Relaxed crystal structures

Ag16Cu8RhO4(PO4)7 (P1), relaxed in r2SCAN:
{"group": "P1", "cell": {"a": 10.631, "b": 9.953, "c": 10.474, "alpha": 63.09, "beta": 101.75, "gamma": 68.06}, "sites": [["Ag", "1a", 0.5009, 0.251, 0.4983], ["Ag", "1a", 0.5875, 0.3382, 0.2308], ["Ag", "1a", 0.5076, 0.2516, 0.9994], ["Ag", "1a", 0.5963, 0.3313, 0.7392], ["Ag", "1a", 0.0056, 0.4966, 0.497], ["Ag", "1a", 0.0965, 0.5751, 0.2456], ["Ag", "1a", 0.0151, 0.4875, 1.0168], ["Ag", "1a", 0.0949, 0.5791, 0.7405], ["Ag", "1a", 0.5066, 0.7486, 0.5069], ["Ag", "1a", 0.6043, 0.8196, 0.2541], ["Ag", "1a", 0.5265, 0.7375, 1.0144], ["Ag", "1a", 0.5995, 0.8281, 0.7417], ["Ag", "1a", -0.0006, 0.0034, 0.5067], ["Ag", "1a", 0.1006, 0.0841, 0.2424], ["Ag", "1a", 0.0141, -0.0062, 1.0116], ["Ag", "1a", 0.0957, 0.0819, 0.738], ["Cu", "1a", 0.705, 0.3485, 0.0171], ["Cu", "1a", 0.7065, 0.3393, 0.5222], ["Cu", "1a", 0.2012, 0.6001, 0.0197], ["Cu", "1a", 0.1988, 0.5984, 0.5169], ["Cu", "1a", 0.7018, 0.8621, 0.0294], ["Cu", "1a", 0.7052, 0.8453, 0.5214], ["Cu", "1a", 0.2047, 0.098, 0.0186], ["Cu", "1a", 0.1931, 0.101, 0.514], ["Rh", "1a", 0.8455, 0.437, 0.2341], ["P", "1a", 0.8834, 0.4081, 0.7602], ["P", "1a", 0.3847, 0.661, 0.2603], ["P", "1a", 0.381, 0.6601, 0.7577], ["P", "1a", 0.881, 0.921, 0.2639], ["P", "1a", 0.8815, 0.9048, 0.7701], ["P", "1a", 0.3904, 0.1562, 0.2599], ["P", "1a", 0.3811, 0.157, 0.7583], ["O", "1a", 0.7935, 0.117, 0.206], ["O", "1a", 0.8051, 0.3, 0.3878], ["O", "1a", 0.883, 0.3646, 0.1047], ["O", "1a", 0.5504, 0.5889, 0.3744], ["O", "1a", 0.7811, 0.104, 0.6964], ["O", "1a", 0.822, 0.307, 0.8611], ["O", "1a", 0.8837, 0.3781, 0.628], ["O", "1a", 0.5478, 0.5935, 0.8642], ["O", "1a", 0.2989, 0.357, 0.1842], ["O", "1a", 0.3202, 0.5615, 0.3575], ["O", "1a", 0.3872, 0.6346, 0.1258], ["O", "1a", 0.0519, 0.8457, 0.3664], ["O", "1a", 0.2832, 0.3568, 0.6831], ["O", "1a", 0.3195, 0.5629, 0.8623], ["O", "1a", 0.3829, 0.6228, 0.6296], ["O", "1a", 0.0467, 0.8446, 0.8748], ["O", "1a", 0.8225, 0.6409, 0.213], ["O", "1a", 0.8246, 0.817, 0.3696], ["O", "1a", 0.8663, 0.9114, 0.1191], ["O", "1a", 0.5557, 0.0911, 0.3684], ["O", "1a", 0.79, 0.6068, 0.6905], ["O", "1a", 0.825, 0.8008, 0.8766], ["O", "1a", 0.8852, 0.8713, 0.6402], ["O", "1a", 0.546, 0.0986, 0.8623], ["O", "1a", 0.294, 0.8592, 0.1921], ["O", "1a", 0.3291, 0.0585, 0.3632], ["O", "1a", 0.3929, 0.1212, 0.1305], ["O", "1a", 0.0605, 0.3362, 0.3637], ["O", "1a", 0.2901, 0.8596, 0.6832], ["O", "1a", 0.3272, 0.0513, 0.8668], ["O", "1a", 0.3861, 0.1202, 0.6306], ["O", "1a", 0.0498, 0.342, 0.8673]]}

Ag16Cu8OsO4(PO4)7 (P1), relaxed in r2SCAN:
{"group": "P1", "cell": {"a": 10.689, "b": 9.88, "c": 10.509, "alpha": 63.85, "beta": 99.75, "gamma": 65.92}, "sites": [["Ag", "1a", 0.5009, 0.251, 0.4983], ["Ag", "1a", 0.574, 0.3389, 0.2231], ["Ag", "1a", 0.4991, 0.2494, 0.9934], ["Ag", "1a", 0.5964, 0.3326, 0.7378], ["Ag", "1a", -0.0215, 0.5328, 0.4788], ["Ag", "1a", 0.094, 0.6063, 0.2275], ["Ag", "1a", -0.0128, 0.4968, 1.0077], ["Ag", "1a", 0.0837, 0.5847, 0.724], ["Ag", "1a", 0.5015, 0.7471, 0.4958], ["Ag", "1a", 0.6031, 0.8249, 0.2226], ["Ag", "1a", 0.5238, 0.7445, 0.9975], ["Ag", "1a", 0.6033, 0.8116, 0.7401], ["Ag", "1a", -0.0017, 0.0089, 0.4806], ["Ag", "1a", 0.0684, 0.1305, 0.2158], ["Ag", "1a", 0.0133, -0.0033, 0.9992], ["Ag", "1a", 0.1049, 0.0704, 0.7446], ["Cu", "1a", 0.6774, 0.37, -0.001], ["Cu", "1a", 0.6927, 0.3555, 0.5109], ["Cu", "1a", 0.1882, 0.6015, 0.0039], ["Cu", "1a", 0.1862, 0.6084, 0.4984], ["Cu", "1a", 0.7063, 0.8657, 0.0012], ["Cu", "1a", 0.6913, 0.8559, 0.505], ["Cu", "1a", 0.1965, 0.1064, 0.0148], ["Cu", "1a", 0.2117, 0.0994, 0.5114], ["Os", "1a", 0.8919, 0.4048, 0.2608], ["P", "1a", 0.8804, 0.4128, 0.7548], ["P", "1a", 0.38, 0.6674, 0.2475], ["P", "1a", 0.3589, 0.6647, 0.7363], ["P", "1a", 0.8657, 0.9445, 0.2387], ["P", "1a", 0.8767, 0.9178, 0.7476], ["P", "1a", 0.3754, 0.1619, 0.2527], ["P", "1a", 0.3761, 0.161, 0.751], ["O", "1a", 0.7851, 0.1419, 0.1908], ["O", "1a", 0.8185, 0.3017, 0.3817], ["O", "1a", 0.7554, 0.4974, 0.0654], ["O", "1a", 0.5437, 0.6018, 0.3532], ["O", "1a", 0.7795, 0.1189, 0.6815], ["O", "1a", 0.8159, 0.3211, 0.8568], ["O", "1a", 0.8918, 0.3687, 0.632], ["O", "1a", 0.5204, 0.6077, 0.8313], ["O", "1a", 0.2747, 0.3653, 0.1756], ["O", "1a", 0.3217, 0.5633, 0.3495], ["O", "1a", 0.3865, 0.6359, 0.1167], ["O", "1a", 0.036, 0.8583, 0.3425], ["O", "1a", 0.2717, 0.3648, 0.6663], ["O", "1a", 0.3052, 0.5603, 0.8452], ["O", "1a", 0.365, 0.6287, 0.6077], ["O", "1a", 0.0409, 0.8496, 0.8521], ["O", "1a", 0.8586, 0.6351, 0.1683], ["O", "1a", 0.8008, 0.8469, 0.3356], ["O", "1a", 0.8514, 0.9415, 0.0924], ["O", "1a", 0.5368, 0.1013, 0.3569], ["O", "1a", 0.7857, 0.6178, 0.6749], ["O", "1a", 0.8163, 0.8174, 0.8489], ["O", "1a", 0.8801, 0.8868, 0.6162], ["O", "1a", 0.5362, 0.1059, 0.8531], ["O", "1a", 0.2812, 0.8677, 0.1814], ["O", "1a", 0.3167, 0.0613, 0.3572], ["O", "1a", 0.3855, 0.1198, 0.1283], ["O", "1a", 0.0741, 0.3445, 0.3944], ["O", "1a", 0.2537, 0.867, 0.663], ["O", "1a", 0.3203, 0.0592, 0.8594], ["O", "1a", 0.3936, 0.1079, 0.6335], ["O", "1a", 0.0418, 0.3512, 0.8619]]}

Ag16Cu8NiO4(PO4)7 (P1), relaxed in r2SCAN:
{"group": "P1", "cell": {"a": 10.622, "b": 9.926, "c": 10.492, "alpha": 63.68, "beta": 101.47, "gamma": 67.21}, "sites": [["Ag", "1a", 0.5009, 0.251, 0.4983], ["Ag", "1a", 0.5847, 0.3402, 0.2295], ["Ag", "1a", 0.5029, 0.253, 1.0024], ["Ag", "1a", 0.5941, 0.3346, 0.7355], ["Ag", "1a", -0.0061, 0.5063, 0.4941], ["Ag", "1a", 0.0995, 0.5681, 0.2479], ["Ag", "1a", 0.0012, 0.4932, 1.0168], ["Ag", "1a", 0.091, 0.5755, 0.7439], ["Ag", "1a", 0.4983, 0.7543, 0.5009], ["Ag", "1a", 0.597, 0.8258, 0.2474], ["Ag", "1a", 0.5161, 0.7393, 1.0141], ["Ag", "1a", 0.6005, 0.8183, 0.7447], ["Ag", "1a", 0.0001, 0.0111, 0.5041], ["Ag", "1a", 0.0856, 0.095, 0.235], ["Ag", "1a", 0.0068, -0.0054, 1.0114], ["Ag", "1a", 0.1041, 0.0733, 0.7511], ["Cu", "1a", 0.7058, 0.3547, 0.0159], ["Cu", "1a", 0.7111, 0.3449, 0.5082], ["Cu", "1a", 0.1916, 0.6033, 0.0167], ["Cu", "1a", 0.1932, 0.6024, 0.5165], ["Cu", "1a", 0.7089, 0.856, 0.0195], ["Cu", "1a", 0.6994, 0.8458, 0.5204], ["Cu", "1a", 0.201, 0.0949, 0.0238], ["Cu", "1a", 0.202, 0.1061, 0.5189], ["Ni", "1a", 0.876, 0.4057, 0.2648], ["P", "1a", 0.8815, 0.4052, 0.7608], ["P", "1a", 0.379, 0.6605, 0.2636], ["P", "1a", 0.3753, 0.6611, 0.7566], ["P", "1a", 0.8775, 0.9129, 0.2631], ["P", "1a", 0.8749, 0.9111, 0.7648], ["P", "1a", 0.3826, 0.1586, 0.2611], ["P", "1a", 0.3837, 0.159, 0.7618], ["O", "1a", 0.7727, 0.1149, 0.1814], ["O", "1a", 0.804, 0.2826, 0.3877], ["O", "1a", 0.8755, 0.3693, 0.1089], ["O", "1a", 0.5458, 0.5915, 0.3715], ["O", "1a", 0.7723, 0.1124, 0.6889], ["O", "1a", 0.8178, 0.3082, 0.86], ["O", "1a", 0.8857, 0.3683, 0.6329], ["O", "1a", 0.5388, 0.6021, 0.8618], ["O", "1a", 0.2918, 0.3614, 0.1805], ["O", "1a", 0.3211, 0.5572, 0.3668], ["O", "1a", 0.3758, 0.6361, 0.1277], ["O", "1a", 0.0426, 0.8524, 0.3663], ["O", "1a", 0.2796, 0.3601, 0.6815], ["O", "1a", 0.3174, 0.5605, 0.8621], ["O", "1a", 0.3824, 0.6215, 0.6303], ["O", "1a", 0.0401, 0.8499, 0.8701], ["O", "1a", 0.7505, 0.644, 0.1826], ["O", "1a", 0.8209, 0.8129, 0.3704], ["O", "1a", 0.8819, 0.874, 0.1354], ["O", "1a", 0.5478, 0.0918, 0.3706], ["O", "1a", 0.7861, 0.6062, 0.6867], ["O", "1a", 0.8168, 0.811, 0.8712], ["O", "1a", 0.8815, 0.8721, 0.6388], ["O", "1a", 0.5472, 0.1053, 0.8637], ["O", "1a", 0.2841, 0.8593, 0.1986], ["O", "1a", 0.3162, 0.0684, 0.3618], ["O", "1a", 0.3886, 0.1166, 0.1361], ["O", "1a", 0.0645, 0.3476, 0.3866], ["O", "1a", 0.2711, 0.8633, 0.6758], ["O", "1a", 0.3304, 0.0542, 0.8707], ["O", "1a", 0.3936, 0.1132, 0.6395], ["O", "1a", 0.0473, 0.3396, 0.8681]]}

Ag16Cu8NiO4(PO4)7 (P1), relaxed in r2SCAN:
{"group": "P1", "cell": {"a": 10.537, "b": 9.991, "c": 10.839, "alpha": 62.63, "beta": 100.11, "gamma": 64.88}, "sites": [["Ag", "1a", 0.5009, 0.251, 0.4983], ["Ag", "1a", 0.6661, 0.3128, 0.268], ["Ag", "1a", 0.528, 0.2723, 0.9931], ["Ag", "1a", 0.6281, 0.3539, 0.7093], ["Ag", "1a", -0.0142, 0.5502, 0.4763], ["Ag", "1a", 0.1554, 0.604, 0.2387], ["Ag", "1a", -0.0053, 0.5238, 0.9817], ["Ag", "1a", 0.1237, 0.5957, 0.7408], ["Ag", "1a", 0.5168, 0.7769, 0.5001], ["Ag", "1a", 0.6442, 0.818, 0.2352], ["Ag", "1a", 0.5743, 0.7466, 1.0214], ["Ag", "1a", 0.6423, 0.8084, 0.7367], ["Ag", "1a", 0.0221, -0.0048, 0.4659], ["Ag", "1a", 0.0946, 0.1609, 0.2208], ["Ag", "1a", 0.0563, -0.0046, 1.0261], ["Ag", "1a", 0.1992, -0.0081, 0.8331], ["Cu", "1a", 0.7992, 0.4128, 0.0064], ["Cu", "1a", 0.8177, 0.3703, 0.4738], ["Cu", "1a", 0.1899, 0.6422, -0.0159], ["Cu", "1a", 0.2146, 0.6185, 0.5119], ["Cu", "1a", 0.7577, 0.8714, -0.0048], ["Cu", "1a", 0.7188, 0.8705, 0.5021], ["Cu", "1a", 0.2398, 0.1012, 0.0472], ["Cu", "1a", 0.2103, 0.1491, 0.5496], ["Ni", "1a", 0.9402, 0.4405, 0.2736], ["P", "1a", 0.9245, 0.4111, 0.7631], ["P", "1a", 0.4435, 0.6536, 0.2919], ["P", "1a", 0.3921, 0.6904, 0.7519], ["P", "1a", 0.883, 0.9645, 0.2229], ["P", "1a", 0.872, 0.9727, 0.7116], ["P", "1a", 0.3995, 0.1883, 0.2466], ["P", "1a", 0.4094, 0.1691, 0.7761], ["O", "1a", 0.7827, 0.1733, 0.1425], ["O", "1a", 0.9867, 0.2345, 0.4537], ["O", "1a", 0.7759, 0.4654, 0.1488], ["O", "1a", 0.6125, 0.5785, 0.4051], ["O", "1a", 0.7696, 0.1857, 0.6093], ["O", "1a", 0.8225, 0.3828, 0.8456], ["O", "1a", 0.9597, 0.3008, 0.6977], ["O", "1a", 0.5512, 0.6417, 0.8493], ["O", "1a", 0.2925, 0.3986, 0.1516], ["O", "1a", 0.3797, 0.5584, 0.3926], ["O", "1a", 0.4469, 0.6248, 0.1655], ["O", "1a", 0.0588, 0.8757, 0.3315], ["O", "1a", 0.2868, 0.3761, 0.6889], ["O", "1a", 0.3423, 0.5825, 0.8626], ["O", "1a", 0.4035, 0.644, 0.6343], ["O", "1a", 0.0342, 0.8959, 0.8353], ["O", "1a", 0.9245, 0.6297, 0.1123], ["O", "1a", 0.817, 0.8739, 0.322], ["O", "1a", 0.8881, 0.9313, 0.0972], ["O", "1a", 0.5629, 0.1254, 0.359], ["O", "1a", 0.8464, 0.6151, 0.6277], ["O", "1a", 0.7874, 0.9024, 0.7965], ["O", "1a", 0.8987, 0.903, 0.6113], ["O", "1a", 0.5739, 0.1242, 0.8585], ["O", "1a", 0.343, 0.8601, 0.2239], ["O", "1a", 0.3325, 0.1002, 0.3471], ["O", "1a", 0.4229, 0.1291, 0.1392], ["O", "1a", 0.1161, 0.3962, 0.4], ["O", "1a", 0.2653, 0.8993, 0.663], ["O", "1a", 0.3806, 0.0478, 0.9054], ["O", "1a", 0.4101, 0.1131, 0.664], ["O", "1a", 0.0814, 0.3532, 0.8816]]}

Ag16Cu8IrO4(PO4)7 (P1), relaxed in r2SCAN:
{"group": "P1", "cell": {"a": 10.738, "b": 9.954, "c": 10.483, "alpha": 62.4, "beta": 101.91, "gamma": 68.29}, "sites": [["Ag", "1a", 0.5009, 0.251, 0.4983], ["Ag", "1a", 0.5634, 0.361, 0.2033], ["Ag", "1a", 0.5056, 0.2513, 0.9956], ["Ag", "1a", 0.5931, 0.3376, 0.7407], ["Ag", "1a", 0.0092, 0.4958, 0.499], ["Ag", "1a", 0.0953, 0.5873, 0.2447], ["Ag", "1a", 0.0171, 0.484, 1.0181], ["Ag", "1a", 0.0962, 0.5828, 0.7446], ["Ag", "1a", 0.5128, 0.745, 0.5127], ["Ag", "1a", 0.6, 0.8281, 0.2506], ["Ag", "1a", 0.5305, 0.7295, 1.0187], ["Ag", "1a", 0.6008, 0.8365, 0.7392], ["Ag", "1a", 0.002, 0.0055, 0.5031], ["Ag", "1a", 0.1023, 0.0866, 0.2395], ["Ag", "1a", 0.0138, -0.0049, 1.0105], ["Ag", "1a", 0.1021, 0.0818, 0.7391], ["Cu", "1a", 0.6977, 0.3564, 0.0087], ["Cu", "1a", 0.6967, 0.348, 0.5258], ["Cu", "1a", 0.1966, 0.6068, 0.0179], ["Cu", "1a", 0.1965, 0.6022, 0.519], ["Cu", "1a", 0.7032, 0.8567, 0.0357], ["Cu", "1a", 0.7048, 0.8524, 0.5162], ["Cu", "1a", 0.2024, 0.1026, 0.0167], ["Cu", "1a", 0.1913, 0.1117, 0.4996], ["Ir", "1a", 0.8474, 0.426, 0.2445], ["P", "1a", 0.8829, 0.4102, 0.7553], ["P", "1a", 0.3794, 0.6683, 0.2614], ["P", "1a", 0.3757, 0.6705, 0.7524], ["P", "1a", 0.8787, 0.9229, 0.2627], ["P", "1a", 0.8798, 0.9096, 0.7665], ["P", "1a", 0.389, 0.1606, 0.2592], ["P", "1a", 0.3821, 0.1565, 0.7601], ["O", "1a", 0.7856, 0.1212, 0.1978], ["O", "1a", 0.7765, 0.3199, 0.372], ["O", "1a", 0.8812, 0.358, 0.1108], ["O", "1a", 0.5457, 0.5964, 0.3717], ["O", "1a", 0.7762, 0.1077, 0.6955], ["O", "1a", 0.8242, 0.3076, 0.8594], ["O", "1a", 0.8835, 0.378, 0.6243], ["O", "1a", 0.5429, 0.6048, 0.8546], ["O", "1a", 0.2953, 0.3618, 0.1844], ["O", "1a", 0.3212, 0.5625, 0.3634], ["O", "1a", 0.3747, 0.6509, 0.1218], ["O", "1a", 0.0465, 0.8515, 0.3687], ["O", "1a", 0.2851, 0.3569, 0.687], ["O", "1a", 0.3206, 0.5682, 0.8631], ["O", "1a", 0.3734, 0.6365, 0.6226], ["O", "1a", 0.0432, 0.853, 0.8695], ["O", "1a", 0.8276, 0.6288, 0.2273], ["O", "1a", 0.8239, 0.8166, 0.3695], ["O", "1a", 0.8713, 0.9066, 0.1224], ["O", "1a", 0.5534, 0.0997, 0.363], ["O", "1a", 0.7876, 0.6102, 0.6822], ["O", "1a", 0.8298, 0.7968, 0.8756], ["O", "1a", 0.8829, 0.8824, 0.6332], ["O", "1a", 0.5472, 0.0955, 0.8638], ["O", "1a", 0.289, 0.8658, 0.1977], ["O", "1a", 0.3349, 0.0559, 0.3681], ["O", "1a", 0.3872, 0.1297, 0.1273], ["O", "1a", 0.0612, 0.3485, 0.327], ["O", "1a", 0.2823, 0.8713, 0.6784], ["O", "1a", 0.3305, 0.0479, 0.8704], ["O", "1a", 0.3822, 0.126, 0.6286], ["O", "1a", 0.0478, 0.3474, 0.8602]]}

Ag16Cu8OsO4(PO4)7 (P1), relaxed in r2SCANh:
{"group": "P1", "cell": {"a": 10.666, "b": 9.891, "c": 10.613, "alpha": 64, "beta": 99.83, "gamma": 65.38}, "sites": [["Ag", "1a", 0.5009, 0.251, 0.4983], ["Ag", "1a", 0.5774, 0.3386, 0.2239], ["Ag", "1a", 0.5014, 0.248, 0.9948], ["Ag", "1a", 0.6041, 0.3252, 0.7438], ["Ag", "1a", -0.0189, 0.5314, 0.4803], ["Ag", "1a", 0.0998, 0.6046, 0.2306], ["Ag", "1a", -0.011, 0.4961, 1.0066], ["Ag", "1a", 0.09, 0.5816, 0.7262], ["Ag", "1a", 0.503, 0.7465, 0.4973], ["Ag", "1a", 0.6108, 0.8205, 0.2249], ["Ag", "1a", 0.5295, 0.7403, 1.0004], ["Ag", "1a", 0.6103, 0.8077, 0.7447], ["Ag", "1a", -0.0017, 0.0084, 0.4805], ["Ag", "1a", 0.0782, 0.1182, 0.2235], ["Ag", "1a", 0.0151, -0.0035, 0.997], ["Ag", "1a", 0.111, 0.0669, 0.7461], ["Cu", "1a", 0.6816, 0.369, 0.0008], ["Cu", "1a", 0.694, 0.3596, 0.5107], ["Cu", "1a", 0.1915, 0.6036, 0.0027], ["Cu", "1a", 0.1919, 0.6073, 0.5007], ["Cu", "1a", 0.7103, 0.8661, 0.0021], ["Cu", "1a", 0.6946, 0.859, 0.5042], ["Cu", "1a", 0.1992, 0.1106, 0.0128], ["Cu", "1a", 0.2168, 0.0965, 0.5134], ["Os", "1a", 0.8965, 0.405, 0.2625], ["P", "1a", 0.882, 0.414, 0.7539], ["P", "1a", 0.3823, 0.6704, 0.2472], ["P", "1a", 0.3639, 0.6635, 0.7389], ["P", "1a", 0.8697, 0.9441, 0.24], ["P", "1a", 0.8789, 0.919, 0.7468], ["P", "1a", 0.3772, 0.163, 0.2519], ["P", "1a", 0.3792, 0.1601, 0.7526], ["O", "1a", 0.7849, 0.1422, 0.1911], ["O", "1a", 0.8197, 0.3063, 0.3775], ["O", "1a", 0.7706, 0.4913, 0.0668], ["O", "1a", 0.5445, 0.6084, 0.3523], ["O", "1a", 0.7752, 0.1218, 0.6753], ["O", "1a", 0.8207, 0.3193, 0.8557], ["O", "1a", 0.8987, 0.3661, 0.6356], ["O", "1a", 0.5241, 0.6092, 0.8344], ["O", "1a", 0.2686, 0.3676, 0.1696], ["O", "1a", 0.3261, 0.5649, 0.348], ["O", "1a", 0.393, 0.6359, 0.1202], ["O", "1a", 0.0401, 0.8586, 0.3437], ["O", "1a", 0.2711, 0.3648, 0.6656], ["O", "1a", 0.3102, 0.5604, 0.846], ["O", "1a", 0.3741, 0.6226, 0.6152], ["O", "1a", 0.0418, 0.8546, 0.8506], ["O", "1a", 0.8655, 0.6341, 0.1671], ["O", "1a", 0.8059, 0.8462, 0.3355], ["O", "1a", 0.8568, 0.9406, 0.0961], ["O", "1a", 0.5364, 0.1075, 0.3554], ["O", "1a", 0.7777, 0.6199, 0.6692], ["O", "1a", 0.8204, 0.8184, 0.8476], ["O", "1a", 0.8863, 0.8835, 0.62], ["O", "1a", 0.5383, 0.1065, 0.8549], ["O", "1a", 0.2767, 0.872, 0.1769], ["O", "1a", 0.3203, 0.0617, 0.3558], ["O", "1a", 0.3928, 0.116, 0.1327], ["O", "1a", 0.0779, 0.3444, 0.3941], ["O", "1a", 0.2542, 0.867, 0.6612], ["O", "1a", 0.3238, 0.0593, 0.8593], ["O", "1a", 0.3996, 0.105, 0.6384], ["O", "1a", 0.0409, 0.3582, 0.86]]}

Ag16Cu8AuO4(PO4)7 (P1), relaxed in r2SCAN:
{"group": "P1", "cell": {"a": 10.953, "b": 10.045, "c": 10.945, "alpha": 60.32, "beta": 100.82, "gamma": 66.04}, "sites": [["Ag", "1a", 0.5009, 0.251, 0.4983], ["Ag", "1a", 0.6219, 0.2489, 0.2789], ["Ag", "1a", 0.5068, 0.2202, 1.0046], ["Ag", "1a", 0.6086, 0.2618, 0.7567], ["Ag", "1a", -0.0104, 0.4923, 0.4723], ["Ag", "1a", 0.0458, 0.5753, 0.1922], ["Ag", "1a", -0.0285, 0.5302, 0.9207], ["Ag", "1a", 0.0181, 0.6591, 0.6359], ["Ag", "1a", 0.4265, 0.7581, 0.4312], ["Ag", "1a", 0.594, 0.8354, 0.282], ["Ag", "1a", 0.5222, 0.666, 1.0185], ["Ag", "1a", 0.6695, 0.7715, 0.8469], ["Ag", "1a", 0.0096, 0.0185, 0.4455], ["Ag", "1a", 0.0978, 0.0588, 0.1755], ["Ag", "1a", -0.0626, 0.0001, 0.9647], ["Ag", "1a", 0.0748, 0.1191, 0.6357], ["Cu", "1a", 0.7138, 0.4165, -0.0334], ["Cu", "1a", 0.7485, 0.3897, 0.4471], ["Cu", "1a", 0.2119, 0.6377, -0.0683], ["Cu", "1a", 0.1911, 0.5874, 0.4778], ["Cu", "1a", 0.665, 0.8182, 0.0761], ["Cu", "1a", 0.6261, 0.8966, 0.5068], ["Cu", "1a", 0.1276, 0.1134, -0.0899], ["Cu", "1a", 0.2816, 0.0942, 0.4887], ["Au", "1a", 0.8444, 0.4665, 0.1742], ["P", "1a", 0.8065, 0.466, 0.702], ["P", "1a", 0.3264, 0.6612, 0.2071], ["P", "1a", 0.3501, 0.6346, 0.7182], ["P", "1a", 0.8608, 0.9202, 0.2435], ["P", "1a", 0.8603, 0.9607, 0.7161], ["P", "1a", 0.3265, 0.2004, 0.2016], ["P", "1a", 0.3722, 0.1259, 0.757], ["O", "1a", 0.7491, 0.1348, 0.1449], ["O", "1a", 0.7976, 0.2681, 0.3617], ["O", "1a", 0.9075, 0.3394, 0.0793], ["O", "1a", 0.4756, 0.6094, 0.316], ["O", "1a", 0.7467, 0.1781, 0.6247], ["O", "1a", 0.7787, 0.3385, 0.8294], ["O", "1a", 0.7193, 0.5219, 0.5385], ["O", "1a", 0.5014, 0.5224, 0.8707], ["O", "1a", 0.2104, 0.4159, 0.0906], ["O", "1a", 0.2682, 0.5561, 0.3088], ["O", "1a", 0.3509, 0.6126, 0.0955], ["O", "1a", 0.0293, 0.8565, 0.3276], ["O", "1a", 0.2582, 0.3392, 0.6508], ["O", "1a", 0.2466, 0.5854, 0.7832], ["O", "1a", 0.3784, 0.5666, 0.6195], ["O", "1a", 0.0268, 0.9072, 0.7749], ["O", "1a", 0.7687, 0.5845, 0.279], ["O", "1a", 0.8283, 0.8117, 0.378], ["O", "1a", 0.8469, 0.8706, 0.131], ["O", "1a", 0.4753, 0.1467, 0.3225], ["O", "1a", 0.7465, 0.6455, 0.6872], ["O", "1a", 0.8468, 0.8526, 0.8672], ["O", "1a", 0.8225, 0.9129, 0.6077], ["O", "1a", 0.5235, 0.0674, 0.8778], ["O", "1a", 0.201, 0.8765, 0.0991], ["O", "1a", 0.2681, 0.0982, 0.3065], ["O", "1a", 0.3607, 0.133, 0.1061], ["O", "1a", 0.0882, 0.2951, 0.4115], ["O", "1a", 0.2742, 0.8475, 0.6108], ["O", "1a", 0.3106, 0.02, 0.8454], ["O", "1a", 0.4186, 0.0686, 0.6537], ["O", "1a", -0.0209, 0.3746, 0.7522]]}

Ag16Cu8PtO4(PO4)7 (P1), relaxed in r2SCAN:
{"group": "P1", "cell": {"a": 10.674, "b": 9.967, "c": 10.537, "alpha": 62.68, "beta": 102.23, "gamma": 68.09}, "sites": [["Ag", "1a", 0.5009, 0.251, 0.4983], ["Ag", "1a", 0.5944, 0.3407, 0.2317], ["Ag", "1a", 0.5192, 0.235, 1.0024], ["Ag", "1a", 0.5954, 0.3268, 0.7277], ["Ag", "1a", 0.0069, 0.4812, 0.4971], ["Ag", "1a", 0.1011, 0.5657, 0.2519], ["Ag", "1a", 0.0117, 0.4804, 1.0255], ["Ag", "1a", 0.1084, 0.5639, 0.7597], ["Ag", "1a", 0.5058, 0.7409, 0.5034], ["Ag", "1a", 0.5746, 0.8673, 0.2425], ["Ag", "1a", 0.5161, 0.7209, 0.9995], ["Ag", "1a", 0.5858, 0.8385, 0.716], ["Ag", "1a", -0.0101, 0.0298, 0.4851], ["Ag", "1a", 0.1136, 0.0708, 0.2621], ["Ag", "1a", 0.0091, -0.0065, 1.0038], ["Ag", "1a", 0.1044, 0.0809, 0.7427], ["Cu", "1a", 0.7314, 0.3377, 0.0234], ["Cu", "1a", 0.7031, 0.3513, 0.5018], ["Cu", "1a", 0.1964, 0.6006, 0.0224], ["Cu", "1a", 0.1981, 0.5914, 0.5254], ["Cu", "1a", 0.7451, 0.8166, -0.0009], ["Cu", "1a", 0.708, 0.8466, 0.5113], ["Cu", "1a", 0.1951, 0.1016, 0.0216], ["Cu", "1a", 0.2009, 0.1043, 0.5172], ["Pt", "1a", 0.8278, 0.494, 0.2041], ["P", "1a", 0.8781, 0.4094, 0.7573], ["P", "1a", 0.3764, 0.6654, 0.2594], ["P", "1a", 0.3865, 0.6509, 0.76], ["P", "1a", 0.8882, 0.8994, 0.2663], ["P", "1a", 0.884, 0.911, 0.7511], ["P", "1a", 0.3879, 0.1651, 0.2622], ["P", "1a", 0.39, 0.1478, 0.7671], ["O", "1a", 0.7767, 0.1026, 0.1825], ["O", "1a", 0.8072, 0.3114, 0.3714], ["O", "1a", 0.8978, 0.337, 0.1334], ["O", "1a", 0.5434, 0.5977, 0.3653], ["O", "1a", 0.7838, 0.1112, 0.6735], ["O", "1a", 0.8175, 0.3073, 0.8589], ["O", "1a", 0.8829, 0.3736, 0.6306], ["O", "1a", 0.5548, 0.5881, 0.8599], ["O", "1a", 0.2988, 0.3623, 0.201], ["O", "1a", 0.3198, 0.5607, 0.3644], ["O", "1a", 0.3681, 0.6461, 0.1216], ["O", "1a", 0.0504, 0.8437, 0.3737], ["O", "1a", 0.2865, 0.3477, 0.6942], ["O", "1a", 0.3391, 0.541, 0.8751], ["O", "1a", 0.3839, 0.6167, 0.6306], ["O", "1a", 0.0469, 0.846, 0.865], ["O", "1a", 0.6996, 0.718, 0.1657], ["O", "1a", 0.8354, 0.7928, 0.374], ["O", "1a", 0.8953, 0.8683, 0.1364], ["O", "1a", 0.5589, 0.0969, 0.3564], ["O", "1a", 0.7794, 0.6098, 0.6822], ["O", "1a", 0.8189, 0.8134, 0.8504], ["O", "1a", 0.8926, 0.8676, 0.63], ["O", "1a", 0.5569, 0.0871, 0.8647], ["O", "1a", 0.2826, 0.8641, 0.1957], ["O", "1a", 0.3414, 0.0553, 0.3772], ["O", "1a", 0.3665, 0.1519, 0.1196], ["O", "1a", 0.0571, 0.342, 0.3614], ["O", "1a", 0.2859, 0.8513, 0.6844], ["O", "1a", 0.3418, 0.0358, 0.8783], ["O", "1a", 0.3828, 0.121, 0.6316], ["O", "1a", 0.0427, 0.3466, 0.8668]]}
